Relaxed structures from a DFT study of amorphous Rh80N20; melt-quenched

They can include metastable forms, forms that only their symmetry keeps from distorting, and reference structures, such as a clean host or a free molecule. Many lattices were held, and may come from another functional. Learned potentials proposed many of the starting structures, and made any amorphous part.

A cell of the glass (28 N and 112 Rh atoms), relaxed in PBEsol with its volume free:
140
Lattice="12.1942 0 0 0 12.1942 0 0 0 12.1942" pbc="T T T"
N 4.618 3.812 0.039
Rh 7.656 2.038 0.429
Rh 3.239 6.671 0.359
Rh 11.098 9.909 0.463
Rh 4.703 11.24 0.479
Rh 2.535 0.659 0.651
Rh 7.865 5.001 0.74
Rh 6.283 7.263 0.685
Rh 8.825 8.402 0.67
Rh 10.22 1.032 0.833
Rh 0.327 2.337 1.007
N 1.105 4.086 1.012
Rh 11.208 7.388 1.337
Rh 6.719 9.852 1.307
Rh 8.967 11.073 1.281
Rh 0.315 11.866 1.398
Rh 2.423 10.272 1.492
N 5.952 1.859 1.574
Rh 9.753 3.407 1.629
Rh 4.819 4.818 1.643
N 8.038 6.841 1.568
N 4.664 6.809 1.673
Rh 4.435 8.769 1.819
Rh 11.853 4.896 2.012
Rh 6.539 0.08 2.148
Rh 1.483 6.951 2.291
Rh 4.177 2.314 2.473
Rh 2.276 4.221 2.518
Rh 0.252 9.331 2.538
Rh 9.444 5.967 2.729
Rh 6.751 3.21 2.763
Rh 3.863 11.973 2.791
Rh 8.713 1.241 2.87
Rh 1.743 1.405 2.928
Rh 7.396 8.008 3.005
Rh 9.913 9.024 3.011
Rh 10.671 11.638 3.086
Rh 11.238 1.981 3.314
Rh 4.164 6.621 3.611
Rh 5.518 10.3 3.7
Rh 8.064 10.692 3.723
Rh 2.708 8.923 3.846
Rh 1.445 11.196 3.794
Rh 11.623 7.265 4.11
Rh 9.074 3.489 4.229
N 8.472 5.299 4.234
Rh 6.613 5.621 4.158
N 1.418 7.431 4.235
Rh 5.664 1.185 4.327
Rh 4.313 4.1 4.258
Rh 11.609 4.519 4.418
N 0.063 2.746 4.797
Rh 1.994 5.663 4.766
N 4.332 9.366 4.841
Rh 2.001 3.019 4.903
Rh 11.459 10.058 4.902
Rh 3.136 0.58 5.071
Rh 5.809 8.067 5.172
Rh 8.578 8.452 5.18
Rh 0.452 0.778 5.35
Rh 8.168 1.284 5.332
Rh 6.689 3.375 5.412
N 8.119 11.554 5.39
N 4.369 6.726 5.541
Rh 9.687 5.891 5.589
N 4.855 0.623 6.006
Rh 1.111 8.37 5.981
N 11.504 11.614 6.111
Rh 6.399 11.56 6.248
Rh 4.322 2.535 6.322
Rh 2.126 10.854 6.43
Rh 5.176 5.225 6.466
Rh 0.008 5.931 6.54
Rh 7.437 6.59 6.529
Rh 10.668 8.11 6.502
Rh 9.339 10.597 6.492
Rh 10.333 0.882 6.657
Rh 12.153 3.254 6.748
Rh 4.531 9.702 6.764
Rh 8.874 3.385 6.995
N 2.665 8.979 7.046
Rh 2.431 4.333 7.13
Rh 3.187 7.041 7.102
Rh 7.206 9.121 7.297
Rh 1.947 1.714 7.397
N 10.571 2.63 7.54
Rh 11.905 10.267 7.453
N 2.539 12.158 7.764
Rh 6.311 3.047 7.927
Rh 4.491 0.021 8.004
Rh 8.051 1.02 7.969
Rh 5.505 7.48 8.13
N 11.653 5.706 8.346
N 2.88 5.635 8.417
Rh 9.771 6.259 8.372
N 8.767 4.622 8.46
N 5.216 1.701 8.722
Rh 7.055 5.445 8.747
Rh 12.151 7.556 8.685
Rh 9.559 8.991 8.707
Rh 10.06 11.604 8.817
Rh 11.529 1.722 8.94
Rh 4.468 4.724 8.937
Rh 2.204 9.356 8.92
N 7.743 9.307 9.149
Rh 7.189 11.149 9.057
Rh 1.156 11.894 9.052
Rh 0.583 4.432 9.282
Rh 4.88 9.898 9.274
Rh 3.531 2.266 9.491
Rh 8.473 3.27 9.821
Rh 2.222 6.702 9.86
Rh 11.785 9.868 10.011
Rh 6.531 1.431 10.089
N 1.94 3.238 10.1
N 0.98 8.408 10.114
N 9.679 6.24 10.345
Rh 3.546 11.86 10.387
Rh 5.332 6.68 10.506
Rh 9.077 0.89 10.623
Rh 1.293 1.627 10.817
Rh 7.93 6.745 10.834
Rh 6.771 9.055 10.813
N 11.769 4.455 10.947
N 3.703 7.498 10.885
Rh 6.048 4.169 11.02
Rh 10.508 7.827 10.967
Rh 9.274 10.381 10.973
Rh 11.435 0.012 11.065
N 5.262 0.226 11.156
Rh 10.926 2.777 11.195
Rh 3.033 4.304 11.278
Rh 3.533 9.302 11.392
Rh 1.435 10.926 11.479
N 7.809 3.636 11.572
Rh 7.102 11.669 11.688
Rh 10.351 5.336 11.925
Rh 0.827 5.59 11.976
Rh 4.723 1.873 12.132
Rh 1.057 8.328 12.06

A cell of the glass (28 N and 112 Rh atoms), relaxed in PBEsol with its volume free:
140
Lattice="12.189 0 0 0 12.189 0 0 0 12.189" pbc="T T T"
Rh 4.684 4.634 0.148
Rh 7.587 8.136 0.085
Rh 10.161 8.817 0.318
Rh 0.485 9.557 0.422
Rh 10.324 1.831 0.543
Rh 1.91 5.432 0.544
Rh 5.033 1.739 0.767
N 4.216 8.849 0.814
Rh 9.087 4.153 0.853
Rh 2.404 8.005 0.962
Rh 5.969 9.926 0.958
Rh 11.416 5.368 1.12
Rh 6.851 5.802 1.081
Rh 0.643 12.055 1.281
Rh 0.551 3.121 1.367
Rh 6.909 0.156 1.571
Rh 2.6 1.453 1.696
N 11.855 1.482 1.663
Rh 4.167 11.603 1.861
Rh 9.366 12.069 1.944
Rh 6.665 3.358 2.014
Rh 9.01 7.076 1.969
Rh 4.301 6.39 2.148
Rh 3.386 3.843 2.27
N 2.386 6.464 2.26
Rh 8.419 9.656 2.297
N 4.908 2.723 2.43
N 10.767 6.603 2.407
Rh 0.06 7.772 2.415
Rh 11.062 10.252 2.354
N 2.28 11.762 2.374
Rh 6.568 7.886 2.691
Rh 4.192 9.094 2.738
Rh 8.93 2.243 2.76
Rh 1.147 5.182 3.085
Rh 1.68 9.997 3.072
Rh 8.527 4.77 3.209
Rh 11.38 1.024 3.443
Rh 10.999 3.696 3.444
Rh 6.078 10.732 3.445
Rh 5.3 1.22 3.567
Rh 6.053 5.293 3.581
N 12.149 9.299 3.601
Rh 1.625 2.526 3.857
Rh 2.374 7.575 3.988
Rh 2.787 0.022 4.203
Rh 7.718 0.485 4.199
N 8.778 9.678 4.19
Rh 10.536 6.255 4.294
Rh 9.869 11.244 4.461
Rh 7.133 3.121 4.596
N 12.03 4.983 4.56
Rh 7.875 6.82 4.602
Rh 3.542 4.981 4.685
Rh 4.958 7.361 4.69
N 3.036 3.159 4.956
N 4.276 0.726 5.276
Rh 0.075 8.32 5.257
Rh 7.161 9.367 5.325
Rh 3.787 9.726 5.252
N 11.098 0.612 5.42
Rh 9.683 1.935 5.366
Rh 9.677 8.531 5.416
Rh 4.696 2.558 5.776
Rh 9.058 4.569 5.775
Rh 1.131 5.948 5.751
Rh 1.346 10.537 5.768
Rh 5.77 11.755 5.815
Rh 0.818 0.945 5.927
N 5.369 8.855 5.872
N 4.631 5.89 6.046
Rh 11.583 3.844 6.152
Rh 6.399 5.152 6.188
Rh 8.326 11.468 6.492
Rh 2.045 3.362 6.589
Rh 7.233 1.713 6.655
Rh 2.356 8.052 6.734
N 12.031 9.781 6.708
Rh 3.222 11.946 6.746
Rh 11.021 6.562 6.916
Rh 11.03 11.505 6.855
N 0.376 2.442 7.025
Rh 8.188 6.995 7.239
Rh 5.484 7.458 7.261
Rh 3.299 5.707 7.424
N 9.438 5.516 7.47
N 8.309 2.674 7.895
Rh 10.569 9.059 7.877
Rh 7.246 9.526 7.947
Rh 5.662 3.5 7.961
Rh 9.636 1.305 8.062
N 4.681 11.809 8.073
Rh 0.785 5.107 8.174
N 8.81 8.422 8.292
Rh 7.991 4.51 8.375
Rh 0.958 10.347 8.369
Rh 6.553 12.009 8.42
Rh 4.255 1.421 8.53
N 1.967 8.639 8.524
Rh 1.614 0.75 8.742
Rh 11.827 2.66 8.761
Rh 0.394 7.486 8.833
Rh 9.097 11.078 8.906
N 5.861 8.41 8.966
Rh 10.588 5.151 9.051
Rh 2.359 3.402 9.201
N 4.262 3.637 9.249
Rh 3.89 8.164 9.21
Rh 3.495 10.835 9.238
Rh 7.429 2.096 9.51
Rh 4.757 5.501 9.543
Rh 11.37 12.165 9.457
Rh 6.873 6.919 9.762
Rh 2.233 6.111 10.158
Rh 8.911 8.79 10.154
Rh 11.444 9.529 10.333
N 2.059 1.83 10.402
Rh 6.018 9.756 10.407
Rh 5.232 2.717 10.625
Rh 9.652 3.121 10.584
Rh 1.83 8.762 10.577
Rh 9.108 0.541 10.736
N 4.734 11.309 10.737
Rh 0.3 4.375 10.918
N 10.623 4.742 10.916
Rh 1.231 11.324 10.918
Rh 7.242 4.438 10.991
Rh 6.396 0.131 11.081
Rh 3.453 0.666 11.123
Rh 0.287 1.594 11.187
N 3.858 5.919 11.213
N 7.637 6.297 11.451
Rh 9.613 6.305 11.46
Rh 0.015 7.148 11.557
Rh 4.857 7.475 11.789
Rh 2.604 3.066 11.872
Rh 3.577 10.279 11.896
Rh 8.245 10.663 11.998
Rh 10.828 11.375 12.018
Rh 7.674 2.126 12.145

A cell of the glass (28 N and 112 Rh atoms), relaxed in PBEsol with its volume free:
140
Lattice="12.1728 0 0 0 12.1728 0 0 0 12.1728" pbc="T T T"
Rh 3.248 7.482 0.185
Rh 11.008 4.995 0.298
Rh 4.499 9.961 0.4
N 10.426 10.918 0.491
N 8.158 3.386 0.706
Rh 11.742 9.439 0.727
Rh 2.889 12.073 0.734
Rh 11.368 0.339 0.97
Rh 1.553 4.461 1.088
Rh 0.686 7.1 1.147
Rh 5.715 0.137 1.24
Rh 9.685 2.353 1.241
N 2.391 6.193 1.246
Rh 10.243 7.25 1.327
N 5.355 3.649 1.393
Rh 2.042 9.377 1.475
Rh 9.142 9.685 1.505
Rh 8.634 5.026 1.589
Rh 7.559 7.367 1.706
Rh 8.276 0.122 1.91
Rh 6.878 2.545 1.906
N 3.131 1.322 2.024
Rh 3.601 3.201 2.036
Rh 5.748 5.408 2.01
Rh 1.281 1.801 2.06
Rh 4.819 7.961 2.25
Rh 6.519 9.96 2.203
Rh 11.607 3.653 2.382
Rh 0.871 11.317 2.558
Rh 3.198 5.804 2.918
N 3.219 8.837 2.883
N 7.993 8.899 2.924
Rh 3.96 10.669 2.951
Rh 10.58 11.043 3.206
N 5.854 1.549 3.273
Rh 0.452 5.741 3.339
Rh 11.256 1.366 3.406
Rh 11.545 8.426 3.398
Rh 9.891 6.124 3.744
Rh 4.021 1.319 3.797
Rh 9.357 3.104 3.775
Rh 6.441 11.994 3.812
Rh 2.019 3.662 4.024
Rh 1.976 7.909 3.995
N 2.278 11.264 3.951
Rh 7.273 4.893 4.056
Rh 4.771 3.971 4.316
Rh 8.939 0.602 4.43
Rh 5.271 6.555 4.364
Rh 7.701 7.569 4.361
N 10.313 9.556 4.365
Rh 8.388 10.149 4.494
N 11.485 6.829 4.558
Rh 6.919 2.323 4.694
N 9.05 4.733 4.717
Rh 1.438 0.787 4.763
Rh 5.661 9.511 4.763
Rh 11.772 3.55 4.986
Rh 1.025 10.228 5.029
N 1.209 2.598 5.463
N 4.857 7.985 5.538
Rh 3.533 11.421 5.484
Rh 11.249 12.052 5.512
Rh 3.121 5.798 5.663
Rh 0.596 6.062 5.869
Rh 3.201 8.835 5.979
N 4.145 4.197 6.07
N 8.426 7.303 6.113
Rh 5.152 1.132 6.214
Rh 10.702 9.587 6.21
Rh 10.112 1.935 6.344
Rh 10.312 6.964 6.347
Rh 6.655 11.287 6.279
Rh 2.989 2.688 6.407
Rh 8.515 3.928 6.368
Rh 6.956 6.175 6.597
Rh 5.854 3.715 6.857
Rh 0.757 8.468 6.909
Rh 9.084 11.653 6.859
Rh 8.263 8.998 6.989
Rh 7.557 1.586 7.128
Rh 0.444 1.873 7.163
N 1.911 5.629 7.322
Rh 5.699 8.307 7.276
Rh 11.112 4.326 7.367
Rh 0.321 10.935 7.53
Rh 4.547 10.61 7.722
N 4.044 1.39 7.788
N 5.556 5.528 7.826
Rh 2.577 0.163 7.862
N 9.972 5.789 8.044
Rh 2.811 7.227 7.994
Rh 1.702 4.014 8.368
N 4.096 8.788 8.373
N 0.722 0.426 8.498
Rh 0.324 6.45 8.519
Rh 10.85 0.451 8.647
Rh 8.269 5.102 8.635
Rh 9.422 2.7 8.693
Rh 7.006 10.52 8.684
Rh 5.541 0.549 8.819
Rh 2.312 9.726 8.754
Rh 4.165 2.965 8.893
Rh 9.946 7.538 8.903
Rh 9.647 10.239 8.894
N 5.22 5.548 8.977
Rh 12.011 9.098 9.296
Rh 8.269 0.421 9.381
Rh 6.919 2.751 9.355
Rh 7.408 8.026 9.418
Rh 11.859 2.826 9.593
Rh 10.62 5.055 9.876
N 2.599 4.59 10.025
Rh 3.815 6.109 10.204
Rh 4.564 8.711 10.249
N 6.316 9.562 10.242
Rh 3.522 11.479 10.312
Rh 0.981 0.605 10.445
Rh 1.748 7.697 10.387
N 5.342 3.169 10.48
Rh 6.445 4.999 10.509
Rh 0.896 5.092 10.783
N 7.109 6.738 10.789
Rh 11.223 11.056 10.825
Rh 2.312 2.842 10.874
Rh 10.114 1.398 10.97
Rh 8.754 3.713 11.097
Rh 9.593 8.904 11.108
Rh 6.144 11.427 11.069
N 2.779 0.907 11.235
Rh 11.53 7.248 11.155
Rh 1.472 10.156 11.213
Rh 4.784 1.507 11.271
Rh 8.842 6.414 11.496
Rh 8.739 11.311 11.614
Rh 7.487 1.397 11.758
Rh 4.417 4.145 11.969
Rh 7.114 9.219 11.989
Rh 5.724 7.02 12.092
Rh 12.108 2.646 12.153
